Relaxed crystal structures

CaLa3Rh8 (R3m), relaxed in r2SCAN:
{"group": "R3m", "cell": {"a": 5.387, "c": 26.42}, "sites": [["Ca", "3a", 0, 0, 0], ["La", "3a", 0, 0, 0.1236], ["La", "3a", 0, 0, 0.5017], ["La", "3a", 0, 0, 0.628], ["Rh", "3a", 0, 0, 0.3134], ["Rh", "3a", 0, 0, 0.8133], ["Rh", "9b", 0.1661, 0.8339, 0.3962], ["Rh", "9b", 0.1669, 0.8331, 0.897]]}

CaLa3Te4 (Pm-3m), relaxed in r2SCAN:
{"group": "Pm-3m", "cell": {"a": 6.471}, "sites": [["Ca", "1a", 0, 0, 0], ["La", "3c", 0, 0.5, 0.5], ["Te", "1b", 0.5, 0.5, 0.5], ["Te", "3d", 0.5, 0, 0]]}

CaLaIn6 (Fm-3m), relaxed in r2SCAN:
{"group": "Fm-3m", "cell": {"a": 9.454}, "sites": [["Ca", "4a", 0, 0, 0], ["La", "4b", 0.5, 0.5, 0.5], ["In", "24d", 0, 0.25, 0.25]]}

Na6CaLaTe2 (P4/nmm), relaxed in r2SCAN:
{"group": "P4/nmm", "origin": 2, "cell": {"a": 4.502, "c": 36.702}, "sites": [["Ca", "2c", 0.25, 0.25, 0.0429], ["Te", "2c", 0.25, 0.25, 0.9562], ["Te", "2c", 0.25, 0.25, 0.1293], ["La", "2c", 0.25, 0.25, 0.8673], ["Na", "2c", 0.25, 0.25, 0.2132], ["Na", "2c", 0.25, 0.25, 0.7404], ["Na", "2c", 0.25, 0.25, 0.3153], ["Na", "2c", 0.25, 0.25, 0.6322], ["Na", "2c", 0.25, 0.25, 0.421], ["Na", "2c", 0.25, 0.25, 0.5265]]}

Li5CaLaTe2 (P4/nmm), relaxed in r2SCAN:
{"group": "P4/nmm", "origin": 2, "cell": {"a": 4.492, "c": 23.485}, "sites": [["Ca", "2c", 0.25, 0.25, 0.072], ["Te", "2c", 0.25, 0.25, 0.9368], ["Te", "2c", 0.25, 0.25, 0.2185], ["La", "2c", 0.25, 0.25, 0.8023], ["Li", "4f", 0.75, 0.25, 0.3181], ["Li", "2c", 0.25, 0.25, 0.4147], ["Li", "2c", 0.25, 0.25, 0.5951], ["Li", "2b", 0.75, 0.25, 0.5]]}

Li5CaLaTe2 (P4/nmm), no spin, relaxed in r2SCAN:
{"group": "P4/nmm", "origin": 2, "cell": {"a": 4.503, "c": 24.472}, "sites": [["Ca", "2c", 0.25, 0.25, 0.0646], ["Te", "2c", 0.25, 0.25, 0.9341], ["Te", "2c", 0.25, 0.25, 0.1941], ["La", "2c", 0.25, 0.25, 0.7992], ["Li", "2c", 0.25, 0.25, 0.3098], ["Li", "2c", 0.25, 0.25, 0.659], ["Li", "4f", 0.75, 0.25, 0.4143], ["Li", "2c", 0.25, 0.25, 0.4989]]}

Li4CaLaInTe2 (P4/nmm), relaxed in r2SCAN:
{"group": "P4/nmm", "origin": 2, "cell": {"a": 4.508, "c": 24.198}, "sites": [["Ca", "2c", 0.25, 0.25, 0.0639], ["Te", "2c", 0.25, 0.25, 0.9321], ["Te", "2c", 0.25, 0.25, 0.195], ["La", "2c", 0.25, 0.25, 0.79], ["Li", "2c", 0.25, 0.25, 0.3147], ["In", "2c", 0.25, 0.25, 0.656], ["Li", "4f", 0.75, 0.25, 0.4145], ["Li", "2c", 0.25, 0.25, 0.5081]]}

Li4Ca2LaTe2 (P4/nmm), no spin, relaxed in r2SCAN:
{"group": "P4/nmm", "origin": 2, "cell": {"a": 4.561, "c": 24.87}, "sites": [["Ca", "2c", 0.25, 0.25, 0.0611], ["Te", "2c", 0.25, 0.25, 0.9337], ["Te", "2c", 0.25, 0.25, 0.1867], ["La", "2c", 0.25, 0.25, 0.7984], ["Ca", "2c", 0.25, 0.25, 0.3122], ["Li", "2c", 0.25, 0.25, 0.6535], ["Li", "4f", 0.75, 0.25, 0.4213], ["Li", "2c", 0.25, 0.25, 0.5002]]}

Li12Ca2La2Te3 (P4/nmm), relaxed in r2SCAN:
{"group": "P4/nmm", "origin": 2, "cell": {"a": 4.552, "c": 48.078}, "sites": [["Ca", "2c", 0.25, 0.25, 0.0334], ["Te", "2c", 0.25, 0.25, 0.9674], ["Te", "2c", 0.25, 0.25, 0.1], ["La", "2c", 0.25, 0.25, 0.8988], ["La", "2c", 0.25, 0.25, 0.1692], ["Te", "2c", 0.25, 0.25, 0.8326], ["Ca", "2c", 0.25, 0.25, 0.7685], ["Li", "2c", 0.25, 0.25, 0.2498], ["Li", "4f", 0.75, 0.25, 0.2901], ["Li", "2c", 0.25, 0.25, 0.3317], ["Li", "2c", 0.25, 0.25, 0.668], ["Li", "4f", 0.75, 0.25, 0.3737], ["Li", "2c", 0.25, 0.25, 0.4152], ["Li", "2c", 0.25, 0.25, 0.5842], ["Li", "4f", 0.75, 0.25, 0.4574], ["Li", "2c", 0.25, 0.25, 0.4997]]}

Li12Ca2La2Te3 (P4/nmm), relaxed in PBEsol:
{"group": "P4/nmm", "origin": 2, "cell": {"a": 4.48, "c": 47.92}, "sites": [["Ca", "2c", 0.25, 0.25, 0.0327], ["Te", "2c", 0.25, 0.25, 0.9673], ["Te", "2c", 0.25, 0.25, 0.0979], ["La", "2c", 0.25, 0.25, 0.8993], ["La", "2c", 0.25, 0.25, 0.1649], ["Te", "2c", 0.25, 0.25, 0.8334], ["Ca", "2c", 0.25, 0.25, 0.77], ["Li", "2c", 0.25, 0.25, 0.2478], ["Li", "4f", 0.75, 0.25, 0.288], ["Li", "2c", 0.25, 0.25, 0.3299], ["Li", "2c", 0.25, 0.25, 0.6693], ["Li", "4f", 0.75, 0.25, 0.3728], ["Li", "2c", 0.25, 0.25, 0.4151], ["Li", "2c", 0.25, 0.25, 0.5844], ["Li", "4f", 0.75, 0.25, 0.4576], ["Li", "2c", 0.25, 0.25, 0.4997]]}

Li12Ca2La2Te3 (R-3m), relaxed in r2SCAN:
{"group": "R-3m", "cell": {"a": 4.69, "c": 77.304}, "sites": [["Te", "3a", 0, 0, 0], ["La", "6c", 0, 0, 0.3108], ["Te", "6c", 0, 0, 0.3811], ["Ca", "6c", 0, 0, 0.0703], ["Li", "6c", 0, 0, 0.2342], ["Li", "6c", 0, 0, 0.4393], ["Li", "6c", 0, 0, 0.119], ["Li", "6c", 0, 0, 0.1977], ["Li", "6c", 0, 0, 0.4796], ["Li", "6c", 0, 0, 0.1592]]}

Li12Ca2La2Te3 (R-3m), relaxed in r2SCAN:
{"group": "R-3m", "cell": {"a": 4.559, "c": 80.85}, "sites": [["Te", "3a", 0, 0, 0], ["Ca", "6c", 0, 0, 0.3109], ["Te", "6c", 0, 0, 0.3783], ["La", "6c", 0, 0, 0.0695], ["Li", "6c", 0, 0, 0.2363], ["Li", "6c", 0, 0, 0.44], ["Li", "6c", 0, 0, 0.1197], ["Li", "6c", 0, 0, 0.1989], ["Li", "6c", 0, 0, 0.4802], ["Li", "6c", 0, 0, 0.1595]]}
